Relaxed structures from a DFT study of an O vacancy in amorphous In-Ga-Zn oxide (In:Ga:Zn = 1:3:2)

They can include metastable forms and reference structures, such as a clean host or a free molecule. Learned potentials proposed many of the starting structures, and made any amorphous part.

A periodic cell (Ga36In12O95Zn24), relaxed in r2SCAN:
167
Lattice="12.808 0 0 0 12.808 0 0 0 12.808" pbc="T T T"
Ga 4.889 7.789 0.001
O 0.496 2.817 0.218
O 1.534 9.703 0.191
Ga 1.846 7.884 0.257
Ga 4.642 4.646 0.392
O 7.932 0.006 0.599
O 10.45 1.646 0.561
O 10.315 7.831 0.736
O 9.953 4.52 0.846
O 4.778 9.5 0.758
Ga 8.072 10.99 0.824
In 1.666 1.004 0.898
O 5.149 0.261 1.155
O 5.092 6.367 1.185
O 7.193 2.705 1.321
O 12.077 10.667 1.422
O 2.653 11.966 1.397
In 10.916 12.454 1.534
O 7.928 7.097 1.621
Ga 6.782 0.952 1.676
Ga 10.197 2.969 1.847
Zn 9.619 6.185 1.798
Ga 0.576 3.583 1.999
O 2.433 7.686 1.999
O 9.471 10.912 2.063
O 0.133 0.273 2.24
O 2.132 2.589 2.23
O 7.028 10.444 2.248
Zn 0.962 11.226 2.221
In 10.853 9.2 2.275
Ga 6.413 6.674 2.491
Ga 4.067 12.398 2.511
In 4.13 3.17 2.56
Ga 5.389 9.611 2.561
O 0.756 5.238 2.687
O 11.794 3.03 2.844
O 12.394 7.975 2.871
Zn 7.238 3.517 3.125
Zn 2.504 5.999 3.096
O 10.315 0.611 3.284
Ga 1.326 8.439 3.271
O 9.088 2.939 3.367
O 7.047 0.734 3.471
O 5.779 8.072 3.464
O 4.475 10.912 3.469
O 3.877 1.03 3.644
O 10.104 5.915 3.636
O 3.958 4.99 3.698
Ga 8.292 10.482 3.698
O 7.007 5.434 3.786
O 1.377 10.172 3.766
O 9.566 9.136 3.919
In 12.233 1.088 4.079
In 12.275 6.272 4.125
Ga 8.75 1.004 4.159
O 5.635 3.052 4.201
Zn 10.609 3.755 4.553
O 1.626 7.159 4.594
Ga 8.597 5.834 4.755
Zn 5.552 1.21 4.927
O 1.129 1.931 4.948
O 8.767 11.93 4.959
O 12.167 11.959 5.013
Ga 2.68 1.069 5.138
Ga 5.139 4.726 5.107
O 7.09 10.004 5.113
Ga 0.875 11.022 5.351
Zn 6.132 8.356 5.524
O 4.209 8.841 5.546
O 2.405 12.057 5.453
O 12.048 4.806 5.557
O 11.476 7.719 5.61
Ga 9.807 8.466 5.597
O 11.315 2.205 5.705
In 4.142 10.847 5.66
O 9.223 4.503 5.837
O 8.447 1.585 5.925
O 8.348 7.328 5.855
Zn 10.549 11.612 5.928
O 5.667 12.347 5.993
Zn 0.318 3.277 6.114
Ga 7.296 11.524 6.143
In 2.951 7.335 6.255
O 3.95 1.5 6.397
O 6.443 4.496 6.408
O 4.227 5.698 6.47
Zn 7.859 3.316 6.653
O 9.936 9.934 6.725
O 0.669 9.891 6.76
Ga 10.05 1.659 6.901
Ga 12.599 8.262 6.907
Zn 10.649 4.925 7.17
O 1.784 3.739 7.285
O 1.077 7.029 7.354
O 6.404 7.908 7.479
O 10.564 0.04 7.551
Ga 4.059 0.255 7.774
O 3.773 11.241 7.83
Ga 8.074 7.118 7.91
O 7.644 11.3 7.946
O 9.898 6.52 7.954
O 9.516 2.969 8.099
Zn 0.901 5.252 8.091
O 3.384 8.168 8.148
In 5.45 4.96 8.165
O 12.053 4.19 8.29
Ga 9.097 10.247 8.33
Ga 2.408 2.758 8.645
O 11.924 8.686 8.587
O 2.565 0.925 8.735
Ga 5.074 7.963 8.746
Zn 0.297 10.314 8.74
O 6.79 3.138 8.819
O 7.322 5.842 9.041
O 5.33 0.581 9.071
O 8.855 8.584 9.108
O 4.069 3.478 9.151
Ga 10.545 7.657 9.23
Zn 1.763 7.816 9.196
Ga 11.134 12.695 9.295
Ga 3.482 10.313 9.427
O 0.041 12.069 9.416
Ga 8.406 2.605 9.496
Zn 6.962 12.353 9.473
Ga 5.4 2.316 9.694
O 4.912 6.346 9.731
O 10.025 11.169 9.658
Ga 12.052 3.148 9.759
O 5.065 9.441 9.841
O 1.792 9.65 9.765
O 8.418 0.808 9.938
O 1.489 5.993 9.882
O 1.091 2.764 10.081
O 11.242 1.514 10.273
In 1.688 0.164 10.475
Zn 3.281 5.936 10.739
Ga 6.813 6.115 10.815
O 11.101 6.881 10.769
Zn 12.77 5.725 11.03
O 3.35 11.542 11.008
O 11.479 4.234 11.167
Zn 6.419 9.78 11.178
O 6.415 11.669 11.243
O 8.724 3.158 11.285
O 5.849 1.926 11.422
Ga 10.007 10.542 11.395
O 11.568 9.611 11.545
O 8.566 6.079 11.596
O 6.447 7.833 11.732
In 4.82 0.159 11.802
Zn 2.078 3.176 11.775
Ga 9.772 4.698 11.799
O 5.957 4.806 11.831
In 9.043 0.959 11.896
O 2.898 1.32 11.925
O 3.298 7.573 11.943
Zn 12.025 1.623 12.145
O 3.085 4.699 12.199
Ga 11.585 7.904 12.221
O 8.445 9.831 12.192
O 0.423 12.764 12.188
Zn 6.954 3.265 12.323
O 10.317 12.113 12.256
Zn 0.075 10.813 12.358
O 0.34 7.003 12.52
Zn 8.355 7.76 12.675
Zn 3.215 10.547 12.778

A periodic cell (Ga36In12O95Zn24), relaxed in HSE06:
167
Lattice="12.808 0 0 0 12.808 0 0 0 12.808" pbc="T T T"
Ga 4.891 7.782 0.013
O 0.489 2.808 0.227
O 1.535 9.697 0.184
Ga 1.84 7.881 0.259
Ga 4.643 4.654 0.395
O 10.447 1.637 0.565
O 7.914 12.804 0.589
O 10.318 7.839 0.746
O 4.78 9.491 0.765
Ga 8.087 10.989 0.834
In 1.654 0.997 0.9
O 9.958 4.512 0.85
O 5.149 0.243 1.153
O 5.104 6.367 1.198
O 7.166 2.697 1.312
O 12.073 10.666 1.435
O 2.646 11.971 1.4
In 10.918 12.448 1.544
O 7.932 7.085 1.626
Ga 6.776 0.946 1.672
Ga 10.205 2.963 1.848
Zn 9.627 6.18 1.797
Ga 0.574 3.571 2.006
O 2.409 7.677 2.001
O 9.481 10.911 2.067
O 0.125 0.274 2.238
O 2.132 2.581 2.216
Zn 0.96 11.231 2.228
In 10.86 9.199 2.278
O 7.045 10.432 2.252
Ga 6.422 6.675 2.504
Ga 4.062 12.392 2.507
In 4.117 3.181 2.552
Ga 5.401 9.615 2.561
O 0.739 5.225 2.696
O 11.795 3.019 2.843
O 12.385 7.973 2.894
Zn 7.234 3.513 3.115
Zn 2.485 5.992 3.105
O 10.318 0.61 3.282
Ga 1.319 8.431 3.278
O 9.088 2.935 3.355
O 7.057 0.738 3.46
O 5.781 8.076 3.461
O 4.481 10.911 3.46
O 3.865 1.018 3.636
O 10.109 5.91 3.637
O 3.92 4.96 3.723
Ga 8.304 10.476 3.702
O 7.015 5.435 3.797
O 1.362 10.163 3.762
O 9.591 9.147 3.922
In 12.229 1.085 4.078
In 12.268 6.268 4.126
Ga 8.753 1.002 4.153
O 5.618 3.045 4.167
Zn 10.6 3.746 4.559
O 1.634 7.162 4.599
Ga 8.607 5.842 4.752
Zn 5.542 1.203 4.908
O 1.125 1.915 4.937
O 8.769 11.928 4.951
O 12.174 11.966 5.01
Ga 2.673 1.053 5.125
Ga 5.118 4.694 5.113
O 7.117 9.995 5.117
Ga 0.873 11.019 5.341
O 2.404 12.044 5.443
O 12.046 4.804 5.547
Zn 6.12 8.375 5.526
O 4.202 8.866 5.547
O 11.478 7.709 5.62
Ga 9.819 8.472 5.598
O 11.318 2.203 5.702
In 4.144 10.862 5.658
O 9.218 4.513 5.84
O 8.468 1.584 5.912
O 8.372 7.328 5.857
Zn 10.554 11.619 5.923
O 5.677 12.33 5.961
Zn 0.329 3.277 6.095
Ga 7.303 11.52 6.135
In 2.968 7.34 6.243
O 3.936 1.474 6.383
O 6.375 4.372 6.429
O 4.266 5.732 6.459
Zn 7.883 3.315 6.667
O 0.657 9.895 6.746
O 9.95 9.94 6.724
Ga 10.056 1.657 6.898
Ga 12.611 8.26 6.901
Zn 10.657 4.949 7.162
O 1.772 3.735 7.292
O 1.091 7.03 7.336
O 6.413 7.92 7.476
O 10.585 0.048 7.552
Ga 4.039 0.27 7.783
O 3.776 11.258 7.831
Ga 8.081 7.143 7.916
O 7.664 11.317 7.935
O 9.894 6.53 7.965
O 9.489 2.944 8.099
Zn 0.897 5.257 8.092
O 3.397 8.158 8.127
In 5.451 4.957 8.169
O 12.041 4.202 8.297
Ga 9.116 10.271 8.324
O 11.941 8.684 8.578
Ga 2.399 2.77 8.659
Ga 5.078 7.952 8.736
Zn 0.318 10.32 8.723
O 2.566 0.94 8.764
O 6.795 3.178 8.895
O 5.349 0.611 9.025
O 7.305 5.88 9.038
O 4.068 3.479 9.135
O 8.873 8.608 9.094
Ga 10.553 7.674 9.22
Zn 1.776 7.821 9.169
Ga 11.162 12.703 9.29
Ga 3.498 10.322 9.421
O 0.062 12.072 9.413
Ga 8.406 2.596 9.516
Zn 6.955 12.365 9.465
Ga 5.391 2.323 9.691
O 4.901 6.339 9.717
O 1.815 9.656 9.74
O 10.04 11.186 9.66
Ga 12.058 3.167 9.765
O 5.065 9.43 9.827
O 1.482 6.011 9.879
O 8.408 0.81 9.974
O 1.093 2.806 10.085
O 11.266 1.52 10.261
In 1.7 0.145 10.487
Zn 3.272 5.934 10.742
Ga 6.816 6.112 10.82
O 11.096 6.912 10.764
Zn 12.758 5.755 11.024
O 3.356 11.544 11.011
O 11.468 4.255 11.159
Zn 6.407 9.78 11.17
O 6.381 11.669 11.22
O 8.728 3.143 11.304
O 5.802 1.925 11.423
Ga 10.002 10.556 11.395
O 8.568 6.069 11.597
O 11.551 9.621 11.559
O 6.442 7.828 11.736
In 4.816 0.157 11.816
Zn 2.077 3.164 11.792
Ga 9.766 4.684 11.81
O 5.964 4.817 11.847
In 9.043 0.95 11.915
O 2.884 1.302 11.936
O 3.3 7.561 11.965
Zn 12.024 1.607 12.146
O 3.097 4.686 12.194
Ga 11.574 7.915 12.223
O 8.444 9.844 12.194
O 0.426 12.757 12.184
Zn 6.937 3.25 12.308
O 10.31 12.114 12.276
Zn 0.069 10.806 12.371
O 0.327 7.019 12.524
Zn 8.347 7.751 12.681
Zn 3.212 10.541 12.786
